Relaxed structures: CaPb2Br6

In CaPb2Br6, every Ca atom was replaced by Sr or Cd. Each began in the structure of CaPb2Br6, and the atoms and the lattice relaxed within its symmetry.

CaPb2Br6 (R-3m), relaxed in rVV10:
{"group": "R-3m", "cell": {"a": 4.378, "c": 55.869}, "sites": [["Br", "6c", 0, 0, 0.0788], ["Br", "6c", 0, 0, 0.1919], ["Br", "6c", 0, 0, 0.3063], ["Ca", "3a", 0, 0, 0], ["Pb", "6c", 0, 0, 0.4434]]}

SrPb2Br6 (R-3m), relaxed in rVV10:
{"group": "R-3m", "cell": {"a": 4.512, "c": 54.653}, "sites": [["Br", "6c", 0, 0, 0.0806], ["Br", "6c", 0, 0, 0.1918], ["Br", "6c", 0, 0, 0.304], ["Pb", "6c", 0, 0, 0.4444], ["Sr", "3a", 0, 0, 0]]}

CdPb2Br6 (R-3m), relaxed in rVV10:
{"group": "R-3m", "cell": {"a": 4.279, "c": 56.688}, "sites": [["Br", "6c", 0, 0, 0.0776], ["Br", "6c", 0, 0, 0.192], ["Br", "6c", 0, 0, 0.3072], ["Cd", "3a", 0, 0, 0], ["Pb", "6c", 0, 0, 0.4428]]}

SrPb2Br6 (R-3m), held on the lattice of CaPb2Br6, relaxed in r2SCAN+rVV10:
{"group": "R-3m", "cell": {"a": 4.337, "c": 56.596}, "sites": [["Br", "6c", 0, 0, 0.0811], ["Br", "6c", 0, 0, 0.1921], ["Br", "6c", 0, 0, 0.3039], ["Pb", "6c", 0, 0, 0.4445], ["Sr", "3a", 0, 0, 0]]}

SrPb2Br6 (R-3m), held on the lattice of CaPb2Br6, relaxed in rVV10:
{"group": "R-3m", "cell": {"a": 4.378, "c": 55.869}, "sites": [["Br", "6c", 0, 0, 0.08], ["Br", "6c", 0, 0, 0.1911], ["Br", "6c", 0, 0, 0.3034], ["Pb", "6c", 0, 0, 0.4444], ["Sr", "3a", 0, 0, 0]]}
